Relaxed structures: F-43m ZnS(110) on P21/m ZrSe3(001)

3 cells of ZnS(110) on 3 of ZrSe3(001), with [1-1-2] along [1-10]; the film is strained by +0.9% and −1.0% in the plane and +0.3% along its normal. The learned potential PET-MAD placed the film on the substrate, for up to three pairs of terminations. DFT then relaxed up to 6 Å on each side of the interface, with the rest of the substrate held and the rest of the film rigid, and the same atoms of each slab alone.

The interface (30 S, 54 Se, 30 Zn and 18 Zr atoms), relaxed in r2SCAN+rVV10:
132
Lattice="3.761 5.4177 0 -7.522 5.4177 0 0 0 60.48" pbc="T T F"
Se -2.828 2.155 7.386
Se 0.933 2.155 7.386
Se -6.58 5.232 7.362
Se -2.819 5.232 7.362
Se 0.942 5.232 7.362
Se -2.828 7.573 7.386
Zr -0.943 0.978 9.007
Zr -4.704 6.396 9.007
Zr -0.943 6.396 9.007
Se -4.701 3.69 9.994
Se -0.94 3.69 9.994
Se -4.701 9.107 9.994
Se -6.583 6.395 10.989
Se -2.822 6.395 10.989
Se 0.939 6.395 10.989
Zr -2.821 3.688 11.975
Zr 0.94 3.688 11.975
Zr -2.821 9.106 11.975
Se -0.94 2.49 13.58
Se -4.701 4.844 13.637
Se -0.94 4.844 13.637
Se 2.821 4.844 13.637
Se -4.701 7.908 13.58
Se -0.94 7.907 13.58
Se -6.582 6.474 16.817
Se -2.821 6.474 16.817
Se 0.94 6.474 16.817
Se -2.821 3.41 16.874
Se 0.94 3.41 16.874
Se -2.821 8.828 16.874
Zr -0.94 2.211 18.478
Zr -4.701 7.629 18.478
Zr -0.94 7.629 18.478
Se -4.701 4.924 19.451
Se -0.94 4.924 19.451
Se 2.821 4.924 19.451
Se -2.821 2.209 20.467
Se 0.94 2.209 20.467
Se -2.821 7.627 20.467
Zr -6.582 4.922 21.439
Zr -2.821 4.922 21.439
Zr 0.94 4.922 21.439
Se -4.701 3.724 23.044
Se -0.94 3.724 23.044
Se -4.701 9.141 23.044
Se -4.701 6.078 23.101
Se -0.94 6.078 23.101
Se 2.821 6.078 23.101
Se -2.821 2.29 26.281
Se 0.94 2.29 26.281
Se -2.821 4.644 26.338
Se 0.94 4.644 26.338
Se -2.821 7.708 26.281
Se -2.821 10.062 26.338
Zr -4.701 3.445 27.942
Zr -0.94 3.445 27.942
Zr -4.701 8.863 27.942
Se -0.951 0.744 28.916
Se -4.699 6.151 28.895
Se -0.927 6.154 28.914
Se -2.821 3.438 29.934
Se 0.936 3.449 29.928
Se -2.815 8.862 29.921
Zr -2.818 6.143 30.884
Zr -6.576 6.161 30.881
Zr 0.939 6.157 30.919
Se -4.699 7.355 32.425
Se -4.705 5.01 32.541
Se -0.939 4.974 32.541
Se 2.852 4.963 32.497
Se -0.964 7.324 32.535
Se -0.94 1.892 32.601
S -3.522 3.459 35.736
S 1.45 5.25 35.755
S -4.794 7.063 35.795
Zn -1.889 1.991 36.232
Zn -3.152 5.607 36.284
Zn -4.428 9.229 36.283
Zn 0.309 4.828 37.71
Zn -5.961 6.635 37.731
Zn -0.926 8.448 37.685
S -0.325 2.579 37.785
S -1.565 6.202 37.796
S -2.821 9.805 37.788
Zn -1.583 2.113 39.698
S -3.468 3.48 39.658
S 1.55 5.28 39.664
Zn -2.832 5.725 39.702
S -4.718 7.09 39.674
Zn -4.083 9.336 39.7
S -0.315 2.58 41.583
Zn 0.313 4.826 41.583
S -1.568 6.191 41.583
Zn -5.956 6.632 41.583
Zn -0.941 8.438 41.583
S -2.822 9.803 41.583
Zn -1.568 2.118 43.487
S -3.449 3.483 43.487
S 1.566 5.289 43.487
Zn -2.822 5.729 43.487
S -4.702 7.094 43.487
Zn -4.075 9.341 43.487
S -0.315 2.58 45.39
Zn 0.313 4.826 45.391
S -1.568 6.191 45.39
Zn -5.956 6.632 45.391
Zn -0.941 8.438 45.391
S -2.822 9.803 45.39
Zn -1.568 2.118 47.294
S -3.449 3.483 47.294
S 1.566 5.289 47.294
Zn -2.822 5.729 47.294
S -4.702 7.094 47.294
Zn -4.075 9.341 47.294
S -0.33 2.572 49.216
Zn 0.304 4.82 49.171
S -1.583 6.184 49.216
Zn -5.964 6.626 49.171
Zn -0.949 8.432 49.171
S -2.837 9.796 49.216
S -3.447 3.482 51.079
S 1.568 5.288 51.079
S -4.701 7.094 51.079
Zn -1.562 2.119 51.179
Zn -2.816 5.731 51.179
Zn -4.069 9.342 51.179
Zn -0.041 4.69 52.566
Zn -6.309 6.496 52.566
Zn -1.295 8.302 52.566
S -0.399 2.543 53.124
S -1.653 6.155 53.124
S -2.907 9.767 53.124

The strained slab of F-43m ZnS(110) alone (30 S and 30 Zn atoms), relaxed in r2SCAN+rVV10:
60
Lattice="3.761 5.4177 0 -7.522 5.4177 0 0 0 30.72" pbc="T T F"
S -3.535 3.442 6.676
S 1.48 5.248 6.675
S -4.79 7.055 6.671
Zn -1.927 1.978 7.234
Zn -3.182 5.59 7.233
Zn -4.434 9.203 7.232
Zn 0.318 4.825 8.623
Zn -5.95 6.63 8.621
Zn -0.936 8.436 8.623
S -0.313 2.575 8.722
S -1.568 6.185 8.723
S -2.822 9.798 8.723
Zn -1.576 2.108 10.631
S -3.463 3.47 10.587
S 1.551 5.276 10.586
Zn -2.83 5.719 10.631
S -4.718 7.082 10.586
Zn -4.084 9.331 10.632
S -0.309 2.573 12.508
Zn 0.318 4.82 12.508
S -1.563 6.185 12.508
Zn -5.95 6.625 12.508
Zn -0.936 8.431 12.508
S -2.816 9.796 12.508
Zn -1.562 2.111 14.412
S -3.443 3.476 14.412
S 1.571 5.282 14.412
Zn -2.816 5.723 14.412
S -4.697 7.088 14.412
Zn -4.07 9.334 14.412
S -0.309 2.573 16.316
Zn 0.318 4.82 16.316
S -1.563 6.185 16.316
Zn -5.95 6.625 16.316
Zn -0.936 8.431 16.316
S -2.816 9.796 16.316
Zn -1.562 2.111 18.22
S -3.443 3.476 18.22
S 1.571 5.282 18.22
Zn -2.816 5.723 18.22
S -4.697 7.088 18.22
Zn -4.07 9.334 18.22
S -0.324 2.565 20.142
Zn 0.31 4.814 20.096
S -1.578 6.177 20.142
Zn -5.958 6.619 20.096
Zn -0.944 8.425 20.096
S -2.831 9.789 20.142
S -3.442 3.475 22.005
S 1.573 5.281 22.005
S -4.695 7.087 22.005
Zn -1.557 2.112 22.105
Zn -2.81 5.724 22.105
Zn -4.064 9.336 22.105
Zn -0.036 4.683 23.492
Zn -6.304 6.489 23.492
Zn -1.289 8.295 23.492
S -0.394 2.536 24.049
S -1.648 6.148 24.049
S -2.901 9.76 24.049
